Relaxed point defects in AlIn3As4 (R3m)

Each is one defect in a periodic cell, named by the atoms that it adds and removes. Nearby atoms may have rearranged, and its site needn't be the most stable one. Unless it was free, the lattice is the bulk crystal's, which may come from another functional.

One interstitial As atom (Al7As29In21, charge +2, atomic moments summing to 0.5 μB), loosely relaxed in r2SCAN:
57
Lattice="-10.6014 -3.6724 0 -8.4811 7.3449 0 -2.1203 -1.2241 -13.8754" pbc="T T T"
Al -16.953 2.428 -13.859
Al -14.835 -1.238 -13.807
Al -10.596 -1.226 -13.831
Al -6.352 -1.239 -13.811
Al -12.713 2.44 -13.843
Al -8.497 2.429 -13.808
Al -10.607 6.101 -13.812
As -14.845 -1.225 -11.376
As -10.594 -1.231 -11.399
As -6.358 -1.233 -11.381
As -16.963 2.444 -11.417
As -8.491 2.444 -11.38
As -12.725 2.452 -11.409
As -10.607 6.118 -11.381
In -10.595 -3.674 -10.503
In -16.967 0.008 -10.5
In -12.706 0.009 -10.521
In -8.473 -0.001 -10.496
In -4.24 0.005 -10.484
In -14.842 3.664 -10.491
In -10.606 3.674 -10.487
As -10.621 -3.676 -7.869
As -12.687 0.003 -7.895
As -8.471 0.02 -7.869
As -4.241 0.017 -7.854
As -14.842 3.677 -7.851
As -10.587 3.671 -7.862
As -6.38 3.671 -7.871
In -12.719 -2.421 -6.985
In -8.52 -2.414 -7.001
In -14.825 1.184 -7.039
In -10.585 1.237 -6.978
In -6.35 1.24 -6.966
In -12.676 4.924 -6.978
In -8.474 4.913 -6.966
As -14.896 3.638 -4.634
As -12.773 -2.37 -4.33
As -8.573 -2.433 -4.291
As -14.788 1.118 -4.338
As -10.503 1.174 -4.338
As -6.397 1.27 -4.324
As -12.638 4.91 -4.281
As -8.559 4.873 -4.325
In -12.54 2.37 -3.269
In -8.484 2.461 -3.293
In -10.51 6.248 -3.279
In -10.746 -1.173 -3.228
In -6.364 -1.092 -3.245
In -17.095 2.327 -3.246
In -4.294 2.332 -3.212
As -12.714 2.42 -0.658
As -8.486 2.434 -0.668
As -10.605 6.114 -0.66
As -10.603 -1.248 -0.626
As -6.361 -1.239 -0.641
As -16.97 2.421 -0.641
As -4.248 2.436 -0.613

One interstitial As atom (Al7As29In21, charge -2, atomic moments summing to 0.5 μB), loosely relaxed in r2SCAN:
57
Lattice="-10.6014 -3.6724 0 -8.4811 7.3449 0 -2.1203 -1.2241 -13.8754" pbc="T T T"
Al -14.969 -1.482 -13.856
Al -8.534 2.507 -13.871
Al -6.911 -1.225 -13.757
Al -10.905 -1.085 -13.834
Al -20.872 2.503 -13.808
As -16.957 2.494 -11.466
As -14.863 -1.236 -11.402
As -10.667 -1.176 -11.374
As -12.73 2.475 -11.408
As -8.515 2.486 -11.405
As -10.582 6.158 -11.368
As -6.448 -1.152 -11.342
In -10.574 -3.632 -10.465
In -4.259 0.018 -10.463
In -16.967 0.054 -10.539
In -14.853 3.712 -10.515
In -10.626 3.708 -10.457
In -12.765 0.048 -10.442
In -8.547 0.064 -10.415
As -6.334 3.65 -7.898
As -10.603 -3.672 -7.824
As -4.251 -0.058 -7.819
As -12.751 -0.006 -7.805
As -8.515 0 -7.79
As -14.843 3.68 -7.847
As -10.627 3.68 -7.818
In -8.443 4.869 -6.96
In -12.742 -2.46 -6.886
In -8.475 -2.459 -6.878
In -14.861 1.246 -6.885
In -10.62 1.241 -6.875
In -6.354 1.223 -6.918
In -12.744 4.864 -6.783
As -8.47 -2.48 -4.251
As -14.844 1.208 -4.256
As -10.608 1.202 -4.253
As -6.381 1.195 -4.283
As -8.434 4.851 -4.349
As -12.738 -2.482 -4.244
As -12.72 4.877 -4.147
In -10.594 -1.249 -3.318
In -16.968 2.424 -3.284
In -8.483 2.443 -3.315
In -4.27 2.427 -3.323
In -10.502 6.086 -3.304
In -6.383 -1.208 -3.222
In -12.718 2.394 -3.227
As -9.786 5.9 -0.819
As -10.705 -1.291 -0.665
As -4.42 2.342 -0.67
As -16.685 2.503 -0.653
As -8.542 2.491 -0.671
As -12.443 5.269 -0.66
As -6.877 -1.137 -0.639
As -12.615 2.069 -0.632
Al -14.468 3.789 -0.072
Al -10.655 3.694 -0.014

One interstitial Al atom (Al8As28In21, charge +3), relaxed in r2SCAN:
57
Lattice="-10.6014 -3.6724 0 -8.4811 7.3449 0 -2.1203 -1.2241 -13.8754" pbc="T T T"
Al -14.827 -1.244 -13.83
Al -10.6 -1.227 -13.827
Al -6.364 -1.23 -13.816
Al -16.954 2.44 -13.821
Al -12.723 2.439 -13.81
Al -8.493 2.434 -13.822
Al -10.614 6.1 -13.828
As -14.837 -1.228 -11.394
As -10.603 -1.229 -11.391
As -6.368 -1.197 -11.361
As -16.972 2.437 -11.366
As -12.712 2.448 -11.356
As -8.484 2.448 -11.391
As -10.612 6.112 -11.392
In -10.614 -3.667 -10.504
In -16.957 -0.017 -10.496
In -12.716 -0.008 -10.497
In -8.501 0.017 -10.485
In -4.223 0.013 -10.49
In -14.84 3.689 -10.548
In -10.581 3.684 -10.481
As -10.642 -3.709 -7.871
As -12.669 -0.016 -7.867
As -8.49 0.049 -7.856
As -4.252 0.052 -7.86
As -6.411 3.644 -7.865
As -10.559 3.653 -7.853
As -14.843 3.666 -7.712
In -12.712 -2.44 -6.955
In -8.609 -2.371 -7.022
In -14.84 1.07 -7.025
In -12.589 4.981 -7.014
In -10.601 1.242 -6.91
In -6.365 1.227 -6.914
In -8.469 4.907 -6.91
Al -14.844 3.666 -5.17
As -8.411 -2.496 -4.312
As -12.725 -2.448 -4.318
As -10.542 1.179 -4.287
As -14.857 1.299 -4.316
As -6.365 1.293 -4.289
As -12.78 4.843 -4.304
As -8.551 4.862 -4.284
In -10.656 -1.214 -3.279
In -4.221 2.387 -3.272
In -8.485 2.453 -3.266
In -10.564 6.177 -3.279
In -6.344 -1.087 -3.24
In -17.088 2.384 -3.23
In -12.602 2.372 -3.236
As -10.587 -1.259 -0.662
As -4.243 2.451 -0.651
As -10.631 6.099 -0.658
As -6.364 -1.238 -0.631
As -16.967 2.432 -0.624
As -12.723 2.426 -0.628
As -8.494 2.437 -0.642

One interstitial In atom (Al7As28In22, charge +3), relaxed in r2SCAN:
57
Lattice="-10.6014 -3.6724 0 -8.4811 7.3449 0 -2.1203 -1.2241 -13.8754" pbc="T T T"
Al -14.832 -1.239 -13.817
Al -10.598 -1.227 -13.821
Al -6.364 -1.229 -13.815
Al -16.964 2.435 -13.83
Al -12.712 2.431 -13.82
Al -8.494 2.433 -13.825
Al -10.61 6.104 -13.815
As -14.843 -1.223 -11.384
As -10.604 -1.226 -11.387
As -6.368 -1.186 -11.369
As -16.982 2.43 -11.382
As -12.696 2.44 -11.373
As -8.486 2.449 -11.394
As -10.608 6.12 -11.382
In -14.838 3.684 -10.637
In -10.609 -3.662 -10.502
In -16.963 -0.016 -10.491
In -12.719 -0.008 -10.492
In -8.504 0.02 -10.485
In -4.222 0.016 -10.488
In -10.58 3.688 -10.483
As -10.646 -3.712 -7.874
As -12.667 -0.019 -7.864
As -8.489 0.055 -7.859
As -4.248 0.063 -7.861
As -6.419 3.645 -7.864
As -14.843 3.671 -7.851
As -10.559 3.652 -7.858
In -8.613 -2.369 -7.038
In -14.843 1.068 -7.036
In -12.584 4.99 -7.025
In -12.707 -2.439 -6.949
In -10.6 1.242 -6.914
In -6.363 1.229 -6.917
In -8.477 4.907 -6.911
In -14.837 3.664 -5.186
As -12.711 -2.458 -4.309
As -8.521 -2.455 -4.275
As -14.854 1.179 -4.27
As -10.555 1.206 -4.292
As -6.382 1.27 -4.294
As -8.53 4.844 -4.287
As -12.685 4.918 -4.262
In -4.229 2.302 -3.252
In -8.483 2.446 -3.266
In -10.71 -1.154 -3.245
In -6.361 -1.098 -3.234
In -17.081 2.372 -3.229
In -12.607 2.394 -3.228
In -10.481 6.196 -3.244
As -10.596 -1.25 -0.64
As -6.366 -1.24 -0.624
As -16.973 2.43 -0.624
As -12.725 2.429 -0.62
As -8.487 2.431 -0.647
As -4.242 2.445 -0.642
As -10.62 6.101 -0.636

One interstitial In atom (Al7As28In22, charge +1), relaxed in r2SCAN:
57
Lattice="-10.6014 -3.6724 0 -8.4811 7.3449 0 -2.1203 -1.2241 -13.8754" pbc="T T T"
Al -14.783 -1.263 -13.822
Al -10.607 -1.207 -13.83
Al -6.368 -1.179 -13.825
Al -12.685 2.44 -13.844
Al -8.491 2.415 -13.818
Al -10.654 6.085 -13.818
As -16.963 2.462 -11.46
As -14.838 -1.235 -11.378
As -10.614 -1.213 -11.388
As -6.355 -1.218 -11.389
As -12.726 2.443 -11.406
As -8.478 2.437 -11.378
As -10.609 6.117 -11.38
In -10.595 -3.662 -10.505
In -16.953 0.026 -10.517
In -12.73 0.012 -10.464
In -8.473 -0.011 -10.482
In -4.236 -0.001 -10.453
In -14.838 3.678 -10.508
In -10.607 3.668 -10.495
As -10.61 -3.651 -7.867
As -8.458 -0.015 -7.858
As -14.843 3.682 -7.871
As -10.636 3.669 -7.872
As -6.359 3.719 -7.88
As -12.731 0.008 -7.832
As -4.238 0.005 -7.824
In -10.573 1.225 -7.008
In -6.355 1.276 -7.011
In -8.508 4.912 -7.02
In -8.473 -2.455 -6.934
In -12.717 -2.43 -6.93
In -14.835 1.261 -6.929
In -12.734 4.906 -6.918
As -10.382 1.035 -4.382
As -6.317 1.454 -4.377
As -8.759 4.823 -4.386
As -8.46 -2.535 -4.283
As -12.728 -2.435 -4.29
As -14.823 1.256 -4.276
As -12.748 4.857 -4.265
In -6.381 -0.893 -3.389
In -17.276 2.217 -3.378
In -12.377 2.261 -3.382
In -10.572 -1.339 -3.289
In -8.474 2.459 -3.308
In -4.162 2.509 -3.283
In -10.704 6.186 -3.287
In -14.848 3.633 -2.691
As -10.579 -1.275 -0.66
As -6.367 -1.111 -0.674
As -17.075 2.371 -0.659
As -12.615 2.374 -0.669
As -8.469 2.438 -0.681
As -4.22 2.471 -0.656
As -10.649 6.117 -0.658
Al -14.842 3.671 -0.031

One interstitial In atom (Al7As28In22, charge +2, atomic moments summing to 0.6 μB), relaxed in r2SCAN:
57
Lattice="-10.6014 -3.6724 0 -8.4811 7.3449 0 -2.1203 -1.2241 -13.8754" pbc="T T T"
Al -14.826 -1.263 -13.816
Al -10.618 -1.217 -13.831
Al -6.345 -1.213 -13.826
Al -2.147 -1.231 -13.814
Al -16.966 2.447 -13.813
Al -12.698 2.45 -13.844
Al -8.482 2.412 -13.815
As -14.839 -1.23 -11.38
As -10.606 -1.213 -11.394
As -6.358 -1.222 -11.395
As -12.731 2.435 -11.41
As -8.483 2.446 -11.378
As -16.967 2.458 -11.393
As -10.596 6.114 -11.379
In -10.607 -3.647 -10.48
In -16.953 0.007 -10.496
In -12.726 0.007 -10.468
In -8.472 -0.007 -10.488
In -4.232 -0.005 -10.471
In -14.823 3.684 -10.503
In -10.616 3.667 -10.496
As -8.46 -0.017 -7.862
As -14.838 3.684 -7.869
As -10.634 3.67 -7.87
As -6.351 3.715 -7.865
As -10.607 -3.644 -7.845
As -12.734 0.007 -7.835
As -4.23 0.001 -7.835
In -10.577 1.224 -7.022
In -6.35 1.264 -7.027
In -8.503 4.91 -7.036
In -8.459 -2.455 -6.943
In -12.721 -2.427 -6.932
In -14.829 1.269 -6.937
In -12.735 4.906 -6.931
As -10.386 1.021 -4.389
As -6.312 1.476 -4.389
As -8.768 4.809 -4.397
As -8.444 -2.525 -4.27
As -12.729 -2.437 -4.292
As -14.839 1.268 -4.264
As -12.751 4.855 -4.26
In -6.364 -0.869 -3.407
In -17.297 2.221 -3.401
In -12.37 2.263 -3.403
In -10.582 -1.343 -3.272
In -8.481 2.452 -3.301
In -4.155 2.506 -3.268
In -10.694 6.191 -3.277
In -14.852 3.639 -2.73
As -10.598 -1.252 -0.654
As -6.367 -1.171 -0.698
As -17.025 2.395 -0.691
As -12.674 2.399 -0.697
As -8.482 2.437 -0.678
As -4.237 2.442 -0.651
As -10.615 6.114 -0.657

In in place of one As atom (Al7As27In22, charge -2), loosely relaxed in r2SCAN:
56
Lattice="-10.6014 -3.6724 0 -8.4811 7.3449 0 -2.1203 -1.2241 -13.8754" pbc="T T T"
Al -16.993 2.424 -13.872
Al -12.696 2.423 -13.87
Al -14.853 -1.215 -13.81
Al -10.597 -1.235 -13.829
Al -6.362 -1.213 -13.844
Al -8.483 2.442 -13.837
Al -10.597 6.122 -13.815
As -16.984 2.432 -11.455
As -12.711 2.432 -11.454
As -14.849 -1.214 -11.37
As -10.603 -1.229 -11.387
As -6.368 -1.213 -11.431
As -8.494 2.454 -11.389
As -10.602 6.133 -11.376
In -8.472 0.004 -10.45
In -14.847 3.665 -10.508
In -10.624 3.677 -10.452
In -10.579 -3.676 -10.434
In -16.971 0.02 -10.434
In -12.712 0.019 -10.44
In -4.257 0.002 -10.443
As -10.617 -3.693 -7.809
As -12.674 -0.046 -7.814
As -8.597 0.027 -7.825
As -4.221 0.042 -7.817
As -6.328 3.578 -7.811
In -14.851 3.665 -7.838
As -10.576 3.774 -7.827
In -6.412 1.146 -6.956
In -12.698 -2.456 -6.906
In -8.503 -2.411 -6.88
In -14.803 1.184 -6.905
In -10.642 1.344 -6.935
In -12.726 4.947 -6.863
In -8.398 4.879 -6.944
As -12.721 -2.449 -4.254
As -10.618 1.239 -4.282
As -6.358 1.197 -4.298
As -8.476 4.887 -4.29
As -8.537 -2.417 -4.221
As -14.839 1.178 -4.247
As -12.677 4.933 -4.21
In -8.463 2.44 -3.374
In -16.952 2.455 -3.375
In -10.624 -1.187 -3.296
In -6.367 -1.234 -3.337
In -4.247 2.439 -3.319
In -12.735 2.469 -3.347
In -10.558 6.138 -3.296
As -6.368 -1.239 -0.679
As -16.993 2.427 -0.716
As -12.73 2.439 -0.688
As -8.465 2.42 -0.716
As -4.247 2.439 -0.673
As -10.624 -1.22 -0.643
As -10.59 6.116 -0.649

In in place of one As atom (Al7As27In22, charge -1, atomic moments summing to 0.6 μB), loosely relaxed in r2SCAN:
56
Lattice="-10.6014 -3.6724 0 -8.4811 7.3449 0 -2.1203 -1.2241 -13.8754" pbc="T T T"
Al -6.36 -1.211 -13.872
Al -14.846 -1.22 -13.818
Al -10.6 -1.226 -13.836
Al -2.123 -1.224 -13.815
Al -8.482 2.437 -13.834
As -6.363 -1.19 -11.46
As -16.993 2.443 -11.465
As -12.707 2.451 -11.461
As -14.851 -1.219 -11.372
As -10.614 -1.21 -11.386
As -8.482 2.449 -11.383
As -10.602 6.133 -11.375
In -14.853 3.694 -10.589
In -10.585 -3.658 -10.46
In -16.961 0.033 -10.454
In -12.732 0.04 -10.46
In -8.469 -0.003 -10.462
In -10.611 3.678 -10.466
In -4.251 -0.001 -10.449
In -14.827 3.703 -7.91
As -10.706 -3.662 -7.827
As -8.508 -0.083 -7.824
As -4.233 -0.019 -7.817
As -12.75 0.066 -7.82
As -6.344 3.621 -7.818
As -10.524 3.679 -7.836
In -12.784 -2.38 -6.909
In -10.58 1.241 -6.932
In -6.386 1.157 -6.94
In -8.433 4.906 -6.934
In -8.583 -2.537 -6.821
In -14.892 1.213 -6.774
In -12.648 4.857 -6.847
As -12.715 -2.434 -4.266
As -10.598 1.233 -4.284
As -6.352 1.206 -4.296
As -8.47 4.894 -4.289
As -8.521 -2.433 -4.197
As -14.835 1.201 -4.17
As -12.663 4.93 -4.211
In -8.456 2.447 -3.368
In -10.621 -1.183 -3.296
In -6.348 -1.228 -3.344
In -4.24 2.425 -3.314
In -16.971 2.454 -3.323
In -12.698 2.478 -3.329
In -10.547 6.15 -3.307
As -6.37 -1.233 -0.687
As -16.996 2.427 -0.682
As -12.721 2.438 -0.678
As -8.466 2.427 -0.716
As -4.245 2.445 -0.677
As -10.59 6.122 -0.665
As -10.617 -1.225 -0.647
Al -14.869 3.654 -0.009
Al -10.574 3.658 -0.005

As in place of one In atom (Al16As65In47, charge +2), relaxed in r2SCAN:
128
Lattice="-16.9622 0 0 -8.4811 -14.6897 0 -8.4811 4.8966 13.8754" pbc="T T T"
Al -23.329 -11.051 0.04
Al -19.084 -11.03 0.041
Al -14.847 -11.026 0.04
Al -10.609 -11.049 0.039
Al -21.195 -7.367 0.044
Al -16.968 -7.359 0.042
Al -12.742 -7.36 0.045
Al -8.488 -7.429 0.011
Al -19.066 -3.677 0.04
Al -14.865 -3.672 0.04
Al -6.305 -3.652 0.009
Al -10.663 -3.646 0.011
Al -16.966 -0.012 0.034
Al -12.741 0.002 0.04
Al -8.48 0.004 0.043
Al -4.224 -0.001 0.04
As -23.323 -11.005 2.486
As -19.08 -11.011 2.486
As -14.845 -11.007 2.485
As -10.608 -11.001 2.485
As -21.204 -7.343 2.487
As -16.967 -7.339 2.486
As -12.731 -7.333 2.487
As -8.487 -7.308 2.464
As -19.088 -3.67 2.487
As -14.842 -3.665 2.487
As -10.583 -3.672 2.466
As -6.379 -3.678 2.465
As -16.964 0.009 2.481
As -12.714 0.008 2.486
As -8.477 0.009 2.486
As -4.245 0.008 2.486
In -23.322 -13.46 3.387
In -19.078 -13.455 3.411
In -10.603 -13.455 3.389
In -14.842 -13.45 3.412
In -21.197 -9.792 3.412
In -16.964 -9.785 3.414
In -12.732 -9.783 3.411
In -8.484 -9.788 3.406
In -19.083 -6.118 3.412
In -14.855 -6.113 3.413
In -10.619 -6.115 3.418
In -6.353 -6.12 3.416
In -16.967 -2.44 3.391
In -12.726 -2.438 3.414
In -8.479 -2.431 3.417
In -4.24 -2.438 3.413
As -21.201 -9.788 6.043
As -16.965 -9.792 6.044
As -12.728 -9.776 6.042
As -19.094 -6.127 6.043
As -14.847 -6.12 6.044
As -16.968 -2.467 6.032
As -19.104 1.245 6.03
As -14.822 1.241 6.029
As -10.59 1.221 6.043
As -6.365 1.227 6.044
As -25.447 -9.792 6.069
As -23.327 -6.119 6.05
As -10.609 -6.112 6.052
As -21.192 -2.439 6.075
As -12.737 -2.438 6.077
As -8.48 -2.447 6.052
In -19.046 -1.192 6.93
In -14.887 -1.196 6.927
In -16.962 2.412 6.922
In -21.178 -12.231 6.955
In -12.744 -12.219 6.955
In -27.576 -8.562 6.974
In -23.314 -8.57 6.973
In -19.079 -8.572 6.973
In -14.854 -8.566 6.972
In -25.447 -4.895 6.977
In -21.202 -4.898 6.971
In -16.973 -4.916 6.957
In -12.738 -4.896 6.975
In -23.325 -1.212 6.975
In -10.601 -1.218 6.975
In -8.48 2.457 6.973
As -27.55 -8.584 9.611
As -23.341 -8.598 9.61
As -19.091 -8.572 9.606
As -14.845 -8.561 9.606
As -25.448 -4.897 9.613
As -21.2 -4.868 9.61
As -16.979 -4.916 9.594
As -12.748 -4.862 9.612
As -23.289 -1.222 9.613
As -10.632 -1.232 9.613
As -12.701 2.449 9.591
As -8.477 2.444 9.607
As -21.216 2.47 9.592
As -18.983 -1.159 9.659
As -14.954 -1.165 9.659
As -16.959 2.334 9.654
In -29.693 -7.34 10.546
In -21.204 -7.347 10.546
In -25.443 -0.001 10.544
As -16.964 0.008 10.522
In -16.972 -7.364 10.552
In -25.441 -7.344 10.555
In -27.57 -3.679 10.556
In -23.333 -3.668 10.555
In -19.058 -3.697 10.577
In -14.9 -3.703 10.578
In -12.715 0.04 10.58
In -21.211 0.063 10.579
In -14.788 3.646 10.576
In -23.34 3.689 10.551
In -19.122 3.66 10.576
In -10.582 3.676 10.55
As -16.967 -0.014 13.079
As -29.685 -7.352 13.2
As -25.446 -7.353 13.204
As -21.213 -7.354 13.2
As -16.97 -7.361 13.201
As -27.567 -3.688 13.205
As -23.332 -3.684 13.204
As -19.105 -3.697 13.213
As -14.838 -3.701 13.213
As -25.446 -0.018 13.199
As -21.225 -0.01 13.214
As -12.707 -0.018 13.214
As -23.329 3.665 13.201
As -19.09 3.683 13.212
As -14.836 3.677 13.211
As -10.602 3.66 13.201

As in place of one Al atom (Al15As65In48, charge +2), relaxed in r2SCAN:
128
Lattice="-16.9622 0 0 -8.4811 -14.6897 0 -8.4811 4.8966 13.8754" pbc="T T T"
Al -19.058 -11.016 0.037
Al -14.861 -11.015 0.037
Al -21.195 -7.361 0.038
Al -16.963 -7.382 0.038
Al -12.73 -7.358 0.038
Al -8.482 -7.352 0.038
Al -10.602 -3.679 0.039
Al -6.362 -3.681 0.038
Al -8.479 -0.003 0.036
Al -21.158 -14.642 0.063
Al -12.763 -14.645 0.06
Al -23.249 -11.018 0.061
Al -10.671 -11.017 0.06
Al -19.056 -3.751 0.064
Al -14.872 -3.75 0.064
As -16.963 -0.007 0.076
As -23.325 -10.995 2.491
As -19.078 -11.013 2.482
As -14.838 -11.01 2.482
As -10.591 -10.994 2.491
As -21.208 -7.34 2.483
As -16.961 -7.343 2.482
As -12.713 -7.339 2.483
As -8.478 -7.332 2.481
As -19.102 -3.678 2.495
As -14.822 -3.679 2.495
As -10.593 -3.671 2.482
As -6.365 -3.67 2.482
As -16.958 -0.003 2.532
As -12.701 -0.012 2.494
As -8.475 0 2.482
As -4.252 -0.008 2.492
In -19.062 -13.454 3.419
In -14.853 -13.451 3.418
In -23.25 -13.425 3.417
In -10.666 -13.423 3.418
In -21.186 -9.784 3.418
In -16.959 -9.791 3.41
In -12.731 -9.782 3.418
In -8.477 -9.764 3.43
In -19.083 -6.14 3.418
In -14.84 -6.141 3.419
In -10.598 -6.116 3.419
In -6.361 -6.115 3.42
In -16.963 -2.533 3.421
In -12.7 -2.46 3.432
In -4.261 -2.456 3.432
In -8.48 -2.444 3.42
As -21.208 -9.798 6.046
As -16.961 -9.795 6.04
As -12.714 -9.797 6.046
As -23.325 -6.121 6.046
As -19.087 -6.12 6.045
As -14.839 -6.12 6.047
As -10.599 -6.123 6.046
As -8.482 -2.452 6.047
As -19.071 1.216 6.049
As -14.852 1.213 6.047
As -10.604 1.218 6.047
As -6.357 1.22 6.046
As -25.441 -9.791 6.053
As -21.209 -2.452 6.055
As -12.717 -2.454 6.055
As -16.964 -2.44 6.052
In -19.084 -8.572 6.944
In -14.839 -8.573 6.945
In -8.481 2.446 6.946
In -27.563 -8.565 6.971
In -23.321 -8.564 6.971
In -25.444 -4.898 6.973
In -21.209 -4.902 6.971
In -16.964 -4.911 6.969
In -12.716 -4.904 6.971
In -23.332 -1.226 6.972
In -19.096 -1.231 6.978
In -14.831 -1.234 6.978
In -10.595 -1.228 6.972
In -21.208 2.45 6.972
In -12.717 2.448 6.97
In -16.961 2.459 6.977
As -27.555 -8.568 9.605
As -23.327 -8.568 9.605
As -19.105 -8.555 9.587
As -14.819 -8.557 9.588
As -25.442 -4.896 9.605
As -21.206 -4.888 9.604
As -16.963 -4.884 9.623
As -12.717 -4.892 9.605
As -23.322 -1.228 9.606
As -19.081 -1.218 9.611
As -14.846 -1.222 9.611
As -10.605 -1.23 9.606
As -21.195 2.446 9.626
As -16.96 2.445 9.611
As -12.728 2.443 9.623
As -8.48 2.423 9.589
In -16.962 -7.367 10.455
In -29.661 -7.334 10.527
In -25.442 -7.338 10.54
In -21.224 -7.329 10.528
In -27.557 -3.676 10.54
In -23.33 -3.673 10.54
In -19.096 -3.666 10.536
In -14.828 -3.671 10.536
In -25.445 -0.023 10.53
In -21.211 -0.008 10.538
In -16.963 0.002 10.549
In -12.718 -0.011 10.537
In -23.343 3.684 10.462
In -19.074 3.683 10.539
In -14.847 3.683 10.538
In -10.583 3.684 10.458
As -25.442 -7.357 13.194
As -29.657 -7.34 13.186
As -21.227 -7.34 13.186
As -16.959 -7.331 13.158
As -27.566 -3.683 13.194
As -23.323 -3.682 13.194
As -19.078 -3.687 13.191
As -14.849 -3.688 13.191
As -25.445 -0.042 13.189
As -21.207 0.001 13.194
As -16.964 -0.008 13.202
As -12.72 -0.001 13.193
As -10.618 3.649 13.165
As -23.314 3.652 13.169
As -19.094 3.664 13.195
As -14.832 3.662 13.194
